Relaxed structures: amorphous Al57Y33Zr10 oxide

A learned potential made each cell by melting and quenching, and DFT then relaxed it at 0 K.

A cell of the glass, with its volume free (Al23O62Y13Zr4), relaxed in r2SCAN+rVV10:
102
Lattice="10.8516 0 0 0 10.8516 0 0 0 10.8516" pbc="T T T"
Al 4.024 8.904 0.079
O 8.297 9.973 0.157
O 2.64 10.133 0.17
Y 7.143 7.744 0.262
O 5.686 9.584 0.404
Al 4.049 5.522 0.548
Al 2.887 1.056 0.574
O 10.062 5.027 0.805
O 1.405 1.896 0.973
O 6.844 1.18 1.083
O 5.644 6.261 1.369
Al 9.836 10.091 1.413
O 7.321 3.73 1.534
O 3.815 8.593 1.943
O 3.812 0.7 1.991
O 9.894 0.945 2.003
Al 6.774 5.202 2.189
O 3.417 5.675 2.202
O 8.138 6.394 2.241
O 0.531 9.469 2.231
Al 9.668 5.388 2.459
Y 5.659 10.515 2.532
Al 0.588 1.656 2.563
Al 4.617 7.15 2.642
O 8.866 9.077 2.61
Y 8.178 2.117 2.774
Zr 2.395 9.836 2.794
O 6.149 8.254 2.977
O 0.566 3.347 3.114
O 0.148 6.2 3.219
Al 7.804 7.878 3.27
Y 1.925 5.039 3.611
O 1.677 0.789 3.654
O 9.049 4.241 3.68
O 6.213 4.961 3.804
O 6.58 1.158 3.932
Y 10.683 8.233 4.001
O 4.217 10.193 4.14
O 4.286 6.773 4.407
O 2.044 8.629 4.358
O 9.71 1.799 4.563
Al 10.384 3.447 4.711
O 8.415 7.373 4.797
Al 4.863 5.161 4.897
Y 3.401 1.197 4.978
O 3.563 3.957 5.04
O 1.03 4.177 5.539
Y 7.816 5.212 5.467
Zr 4.04 8.642 5.528
O 10.361 9.772 5.478
Al 9.596 0.449 5.693
Al 6.785 1.204 5.672
O 7.93 10.803 6.072
O 0.045 7.173 6.21
O 7.364 2.766 6.282
O 9.602 4.178 6.274
O 5.755 4.909 6.368
O 3.14 10.341 6.432
O 5.2 1.534 6.481
Al 2.627 3.77 6.622
O 5.812 8.733 6.58
O 2.259 2.017 6.726
O 2.934 7.696 6.808
Y 8.333 8.565 6.751
Y 1.105 9.048 6.993
O 10.225 1.177 7.139
Al 5.768 3.267 7.134
Zr 0.141 5.46 7.109
O 7.977 6.327 7.361
O 2.07 5.139 7.585
Al 0.957 1.469 7.793
O 4.094 3.484 7.899
Y 9.026 2.847 8.003
O 9.888 9.167 8.099
Y 4.041 0.483 8.221
Al 5.704 8.4 8.3
O 6.783 3.817 8.543
Al 6.831 5.645 8.521
O 1.622 0.049 8.568
O 5.42 6.692 8.633
O 0.478 2.874 8.654
Y 3.054 6.742 8.724
O 10.247 5.195 8.99
O 7.286 8.781 8.99
O 1.511 8.216 9.086
O 4.361 9.266 9.073
O 6.259 1.125 9.38
Al 3.76 3.507 9.634
Al 9.316 9.152 9.724
Al 1.315 9.743 9.887
O 3.447 1.82 9.969
O 8.815 2.794 10.157
O 7.573 5.711 10.156
Al 9.33 5.895 10.286
O 2.631 4.691 10.35
Zr 6.884 2.917 10.552
Y 0.523 3.611 10.597
O 9.296 7.6 10.577
O 10.647 9.994 10.631
Al 6.81 10.825 10.593
O 5.041 4.105 10.703
O 3.806 7.159 10.714

A cell of the glass, with its volume free (Al23O62Y13Zr4), relaxed in r2SCAN+rVV10:
102
Lattice="10.7139 0 0 0 10.7139 0 0 0 10.7139" pbc="T T T"
O 3.899 3.959 0.225
O 8.95 1.762 0.493
O 7.835 4.665 0.534
O 0.956 1.177 0.599
Al 5.654 0.654 0.65
Al 1.969 6.88 0.696
O 0.824 8.248 0.745
O 3.565 7.603 0.843
Al 8.674 10.709 0.856
O 4.015 1.424 0.986
O 4.927 9.715 1.045
O 8.706 8.625 1.094
O 6.296 2.391 1.215
O 10.185 5.938 1.317
O 7.084 0.025 1.553
Al 4.655 3.154 1.578
Al 10.089 7.655 1.554
O 2.213 5.596 1.886
O 5.456 4.896 1.965
Y 6.672 8.396 1.999
Al 7.241 4.894 2.208
Al 0.543 0.914 2.286
O 9.773 10.661 2.279
Y 0.52 4.386 2.363
Y 3.487 9.332 2.847
O 2.038 0.341 2.976
O 7.596 6.433 2.999
Y 7.27 1.644 3.237
O 3.815 2.904 3.159
Y 3.942 6.085 3.232
O 0.102 2.28 3.323
O 10.26 8.067 3.264
O 7.783 3.722 3.371
Al 9.336 9.533 3.637
O 5.228 8.103 3.663
O 2.4 7.753 3.801
O 7.609 9.479 3.799
Al 3.133 1.376 3.875
O 0.578 5.51 4.236
Al 0.789 7.259 4.288
O 4.271 0.076 4.376
Al 7.664 6.029 4.742
Al 10.135 1.572 4.847
O 5.69 2.195 4.782
O 10.268 10.493 4.802
Al 4.22 3.346 5.041
O 3.558 4.985 5.006
O 8.443 1.766 5.072
Al 6.376 8.656 5.066
O 6.14 5.25 5.223
O 2.81 2.251 5.362
O 7.701 7.577 5.568
Al 5.308 0.734 5.835
O 8.826 5.138 5.838
O 0.227 7.937 5.806
Y 7.252 3.452 5.977
Y 0.311 4.487 6.146
O 6.39 10.099 6.102
O 0.219 2.287 6.189
Al 0.208 9.644 6.215
O 5.142 7.845 6.378
O 1.69 10.48 6.499
O 4.835 3.555 6.804
Zr 4.541 5.662 6.783
O 2.767 6.734 6.943
Y 3.28 9.024 7.071
O 4.078 0.724 7.177
O 6.585 1.677 7.176
Y 9.138 7.381 7.192
Zr 1.941 1.682 7.272
O 9.714 9.641 7.449
O 1.798 3.734 7.693
O 0.018 5.876 7.793
Y 7.808 0.009 7.878
Al 5.918 7.844 8.01
O 6.242 6.13 8.087
Al 1.511 6.758 8.158
O 1.468 8.475 8.282
O 7.402 8.632 8.339
Zr 5.138 2.164 8.493
O 3.956 5.191 8.729
O 0.472 1.16 8.825
O 4.537 8.513 8.87
O 3.029 2.046 9.22
O 9.112 3.246 9.28
O 6.367 3.448 9.428
O 9.406 7.371 9.47
O 6.015 0.679 9.619
Zr 2.468 4.148 9.592
Y 0.378 9.689 9.577
O 1.626 6.106 9.835
Y 9.832 5.269 9.948
O 8.794 10.122 9.914
Al 8.075 8.347 10.034
Al 10.416 2.206 10.09
Y 5.644 5.443 10.182
O 2.673 10.077 10.177
Al 7.721 3.01 10.535
Al 4.001 8.938 10.468
Al 2.645 1.029 10.66
O 0.638 3.675 10.681
O 6.619 7.486 10.661

A cell of the glass, with its volume free (Al21O59Y13Zr4), relaxed in r2SCAN+rVV10:
97
Lattice="10.734 0 0 0 10.734 0 0 0 10.734" pbc="T T T"
Al 8.992 0.526 0.099
O 7.248 0.926 0.097
O 5.483 2.907 0.083
Zr 3.131 0.121 0.403
Y 3.477 4.077 0.467
Al 3.337 7.44 0.651
Y 8.319 4.673 1.036
O 4.472 6.119 1.001
O 9.462 6.575 1.204
O 3.011 2.032 1.345
O 5.288 0.134 1.413
Al 6.032 1.779 1.358
O 1.602 10.298 1.507
O 9.662 0.939 1.631
O 1.551 4.633 1.73
O 6.543 8.141 1.664
Y 0.754 6.686 1.94
O 7.358 2.77 2.056
Al 5.731 6.64 2.161
O 2.75 7.781 2.289
Al 0.329 0.242 2.421
Al 6.201 9.699 2.473
O 6.76 5.284 2.555
O 9.621 4.05 2.82
O 5.145 2.425 2.862
Al 3.449 2.004 3.056
Al 6.322 3.717 3.335
O 7.67 10.3 3.344
Zr 0.814 3.782 3.392
O 0.518 1.683 3.519
Y 8.743 1.856 3.458
Al 3.719 8.278 3.66
O 4.977 9.481 3.696
O 10.646 9.75 3.69
O 4.892 6.899 3.777
O 2.757 3.38 3.95
O 3.133 0.679 4.112
O 0.606 5.892 4.077
O 7.656 3.595 4.564
O 5.14 4.276 4.629
Y 8.982 5.405 4.633
O 8.503 7.534 4.657
Zr 8.943 9.412 4.752
O 2.603 8.579 4.97
Al 5.163 5.952 5.222
Y 1.537 10.578 5.249
O 9.319 0.839 5.4
Y 4.839 0.131 5.464
O 10.594 3.623 5.497
Al 3.496 3.808 5.473
O 6.699 1.227 5.619
Y 1.365 7.112 5.821
O 3.607 5.657 6.059
Al 10.239 2.08 6.252
Y 6.37 3.278 6.35
O 6.479 5.723 6.347
O 4.309 2.494 6.379
O 10.452 8.607 6.384
O 10.044 5.882 6.606
O 2.161 3.837 6.702
Al 7.897 0.908 6.838
O 5.444 9.062 6.773
O 8.188 9.912 6.913
O 3.145 10.696 6.851
O 0.735 1.076 6.981
Al 0.509 4.532 7.06
O 8.763 2.465 7.228
Al 9.503 7.386 7.374
Al 6.941 8.933 7.61
O 1.536 5.937 7.842
Al 3.167 5.187 7.862
O 7.801 7.422 7.871
Y 2.732 1.882 7.998
O 1.797 8.505 8.239
Y 3.842 9.186 8.349
O 6.794 1.346 8.358
O 0.129 3.616 8.448
O 6.185 4.036 8.392
Zr 6.264 6.003 8.456
O 4.325 6.487 8.506
Y 0.19 10.102 8.705
Al 9.475 2.758 8.868
O 10.177 7.506 9.006
O 3.237 3.919 9.11
Al 1.152 7.127 9.104
O 6.544 9.254 9.297
O 4.449 0.489 9.381
O 9.762 1.154 9.397
O 1.905 0.41 9.545
Al 6.682 2.798 9.529
Al 6.152 0.186 9.622
O 8.297 3.386 9.969
O 7.161 6.013 10.249
O 9.471 9.632 10.462
O 3.721 8.918 10.596
O 1.855 6.779 10.654
Y 8.249 7.89 10.657

A cell of the glass, with its volume free (Al23O62Y13Zr4), relaxed in r2SCAN+rVV10:
102
Lattice="10.7142 0 0 0 10.7142 0 0 0 10.7142" pbc="T T T"
O 1.916 6.143 0.002
Al 8.813 9.01 0.313
O 3.851 3.463 0.427
O 0.148 4.144 0.742
O 7.965 1.864 0.914
Y 5.59 2.211 0.873
O 0.522 1.323 1.104
O 10.185 7.946 1.078
Y 2.046 2.838 1.323
Y 8.58 4.22 1.297
O 2.561 8.817 1.27
O 5.3 10.222 1.316
Al 1.788 10.496 1.477
O 7.783 6.549 1.65
O 6.393 4.076 1.8
Y 1.247 5.828 2.023
Zr 5.808 6.013 1.984
O 8.159 9.167 2.158
O 2.821 0.96 2.317
O 3.717 6.23 2.295
Y 9.526 0.611 2.366
Al 9.168 7.475 2.522
Al 6.403 9.472 2.46
Al 3.422 8.01 2.581
O 0.642 10.053 2.761
O 5.159 1.893 2.898
O 9.954 5.8 2.87
O 5.444 8.015 2.907
Al 4.24 0.418 3.321
O 2.07 4.036 3.273
O 10.471 2.086 3.634
O 1.933 7.301 3.559
O 8.301 3.703 3.666
O 3.487 9.374 3.807
O 5.749 5.44 4.009
O 5.839 10.307 3.967
O 7.99 1.181 4.216
Y 6.141 3.253 4.182
O 9.87 8.279 4.221
Al 9.203 5.074 4.265
Y 1.7 2.025 4.533
Zr 1.17 9.009 4.45
Y 3.281 5.517 4.585
O 8.206 6.431 4.63
Al 5.085 8.809 4.748
Al 9.178 2.44 4.751
O 3.6 1.076 4.881
O 6.943 8.505 5.376
O 0.775 0.108 5.453
O 9.854 4.058 5.549
Al 8.652 7.97 5.489
O 4.625 7.24 5.576
O 4.46 4.051 5.685
Zr 6.478 6.2 5.749
Y 7.279 0.039 5.888
O 1.344 5.737 6.024
O 2.07 8.412 6.173
O 6.98 4.246 6.299
Al 4.173 0.588 6.399
O 9.247 1.605 6.406
O 4.781 9.666 6.4
O 1.518 2.935 6.55
Al 0.494 4.355 6.617
O 5.694 1.434 6.694
O 9.233 9.452 6.736
Al 10.35 0.245 6.755
O 8.36 7.016 7.069
Al 1.572 7.072 7.148
Al 5.219 4.153 7.301
O 3.096 1.013 7.731
O 5.598 5.998 7.728
Zr 4.307 7.995 7.673
Al 2.434 2.656 8.033
Y 8.403 3.325 7.953
Al 9.371 8.102 8.016
O 2.958 6.543 8.096
O 3.695 3.797 8.199
O 10.509 4.402 8.196
O 0.31 7.649 8.221
O 0.501 0.242 8.28
Al 5.983 1.63 8.434
O 7.653 1.133 8.506
O 6.182 3.351 8.623
Al 2.2 10.529 8.644
O 2.894 8.99 8.729
O 5.581 8.536 9.156
Y 7.138 6.435 9.399
O 1.475 2.606 9.545
O 9.692 2.175 9.62
O 8.653 8.016 9.576
O 5.155 0.795 9.692
Al 10.694 3.678 9.769
O 8.389 4.663 9.842
Y 3.689 5.231 9.877
Al 0.315 0.977 10.044
Al 8.35 0.894 10.147
Y 1.303 8.095 10.26
Al 5.682 9.922 10.288
O 1.793 10.618 10.355
O 7.402 10.079 10.528
O 9.748 10.483 10.597
O 5.461 6.15 10.704

A cell of the glass, with its volume free (Al23O62Y13Zr4), relaxed in r2SCAN+rVV10:
102
Lattice="10.8304 0 0 0 10.8304 0 0 0 10.8304" pbc="T T T"
O 0.765 10.289 0.001
O 1.336 6.393 0.322
O 8.797 6.807 0.253
O 6.297 10.504 0.305
Al 9.911 10.633 0.279
Y 8.481 4.792 0.725
O 1.89 1.864 0.753
O 3.34 8.153 1.01
Y 7.832 8.528 1.118
O 6.118 3.93 1.23
Al 4.655 7.064 1.205
Zr 4.478 9.931 1.443
Y 6.76 1.594 1.473
Y 0.201 3.036 1.583
O 4.567 1.327 1.731
O 5.765 8.299 1.705
O 8.839 10.628 1.685
Al 0.524 6.512 1.889
O 8.661 2.95 2.025
O 10.405 5.03 2.003
Al 3.045 2.04 2.111
O 10.528 7.973 2.285
O 2.464 3.69 2.437
O 4.555 5.831 2.457
O 7.551 5.799 2.523
Al 6.05 4.913 2.713
Al 3.053 5.181 3.042
O 1.822 6.424 3.111
O 6.697 0.206 3.22
O 3.54 9.883 3.256
O 8.141 8.523 3.377
Al 8.392 10.308 3.446
O 2.389 1.416 3.629
Al 9.104 3.49 3.66
O 10.679 2.693 3.787
Al 10.354 8.567 3.901
Al 8.279 6.568 3.982
O 10.171 10.352 4.048
O 5.727 4.009 4.149
O 9.175 5.028 4.507
Zr 2.174 10.424 4.492
O 8.113 2.539 4.775
O 3.094 5.084 4.787
O 1.152 8.504 4.805
Al 6.224 0.111 4.929
Al 2.056 6.726 4.88
Y 1.783 3.076 5.048
O 6.794 6.573 4.954
O 9.487 7.52 5.095
Al 6.519 3.001 5.318
O 7.961 10.582 5.313
Y 9.735 1.212 5.597
O 5.492 9.525 5.62
O 5.625 1.546 5.733
O 1.082 0.956 5.854
Y 5.057 5.695 5.938
O 0.794 5.966 5.894
O 3.37 7.413 5.852
Y 7.353 8.406 5.931
Al 10.15 5.014 5.985
O 10.771 3.394 6.423
O 3.105 10.615 6.37
O 3.153 3.167 6.8
O 6.511 4.008 6.758
Y 0.149 7.826 6.898
Zr 4.074 8.859 7.087
O 9.055 5.516 7.287
O 5.779 7.427 7.318
Al 1.338 0.071 7.407
Y 4.287 1.399 7.547
O 8.962 8.645 7.505
O 10.319 0.304 7.693
Al 7.9 4.282 7.765
O 1.556 9.216 7.872
O 8.71 2.743 8.044
Al 3.254 4.116 8.269
O 4.562 5.317 8.302
O 5.032 10.337 8.317
Al 9.143 10.079 8.467
Y 0.121 2.756 8.58
O 7.621 0.133 8.654
O 1.888 1.177 8.709
O 1.67 4.455 8.865
O 0.075 6.913 8.893
O 3.712 7.904 8.889
Al 5.208 6.984 9.014
Y 8.579 7.063 9.047
Al 8.156 1.688 9.314
O 4.193 2.938 9.275
O 7.345 5.022 9.301
Al 6.292 9.97 9.459
O 6.596 8.205 9.615
Al 0.633 5.517 9.819
Zr 5.609 4.128 10.065
O 9.184 9.381 10.084
O 6.878 2.456 10.158
Y 1.97 8.405 10.158
O 9.63 1.383 10.28
O 10.345 4.172 10.254
Al 2.044 0.601 10.408
O 5.152 6.12 10.635
O 3.38 10.379 10.617

A cell of the glass, with its volume free (Al23O62Y13Zr4), relaxed in r2SCAN+rVV10:
102
Lattice="10.8024 0 0 0 10.8024 0 0 0 10.8024" pbc="T T T"
O 4.095 4.364 0.091
Al 5.175 5.767 0.234
O 1.454 7.699 0.567
O 10.59 1.889 0.65
O 9.435 7.453 0.666
O 9.311 4.183 0.867
O 1.787 3.253 1.048
O 5.039 1.964 1.075
O 6.694 5.428 1.123
O 4.02 6.72 1.123
Al 7.753 6.952 1.236
O 9.139 10.388 1.226
Al 5.521 9.278 1.429
O 1.299 10.513 1.524
Al 0.063 3.684 1.648
O 0.746 5.336 1.638
Al 10.565 0.431 1.729
Al 2.854 7.846 1.708
O 7.598 2.59 1.85
O 3.762 9.394 1.902
O 6.825 8.21 2.035
Y 3.718 3.394 2.147
Al 7.954 4.394 2.053
Zr 0.022 7.076 2.127
O 6.295 10.676 2.057
Al 6.263 1.571 2.472
O 8.713 6.087 2.584
Al 2.598 10.578 2.634
O 2.977 1.432 3.033
Y 8.164 9.731 3.082
O 1.963 7.485 3.18
O 10.532 3.446 3.353
O 10.212 0.533 3.536
O 5.329 2.665 3.548
O 10.049 8.377 3.559
O 7.644 4.171 3.878
O 2.358 3.95 3.98
O 7.381 0.878 4.055
O 5.052 5.302 4.315
O 2.055 10.111 4.3
Al 2.597 2.266 4.502
Y 8.976 2.356 4.475
Al 6.032 3.88 4.533
O 0.403 5.99 4.481
Y 8.934 5.845 4.741
O 4.643 7.947 4.743
Al 0.62 0.25 4.808
Al 0.601 4.149 4.828
Y 2.874 6.001 4.916
Zr 0.487 8.077 5.187
O 1.046 1.894 5.298
O 7.879 9.262 5.335
Al 5.535 6.646 5.377
Al 7.308 0.067 5.652
O 9.765 4.073 5.745
O 3.67 2.166 5.821
Y 3.791 9.499 5.897
O 7.169 6.612 5.987
O 5.621 0.098 6.101
O 6.409 3.438 6.223
O 2.215 7.745 6.152
O 0.248 9.958 6.172
O 9.714 7.387 6.285
O 8.525 1.112 6.411
O 1.485 4.407 6.429
Al 8.094 8.074 6.639
O 4.551 6.032 6.758
Zr 5.236 1.915 6.962
O 2.725 0.137 7.324
Y 2.12 2.507 7.517
Al 1.061 10.393 7.721
Al 9.329 1.458 7.939
Y 10.443 4.739 7.886
Y 6.63 4.916 7.966
O 4.538 8.566 8.03
O 0.262 1.103 8.107
O 4.162 3.283 8.118
Al 3.887 6.915 8.116
O 7.325 8.711 8.063
O 8.507 5.854 8.404
O 9.158 3.122 8.451
O 5.243 0.943 8.786
O 2.438 6.792 9.011
O 1.623 9.39 9.035
O 10.031 8.456 9.14
Al 6.067 8.126 9.174
O 8.491 0.709 9.276
O 1.14 3.57 9.286
O 5.289 6.408 9.308
Y 3.656 10.25 9.366
O 6.537 3.462 9.586
O 0.075 6.17 9.571
Al 0.955 7.842 9.563
Al 9.211 6.897 9.668
O 2.768 1.471 9.89
Zr 4.766 2.542 9.982
Y 8.5 9.594 10.121
O 7.449 7.47 10.261
Al 1.306 2.227 10.49
Y 8.393 2.549 10.506
O 5.452 9.228 10.458
Y 1.947 5.297 10.585
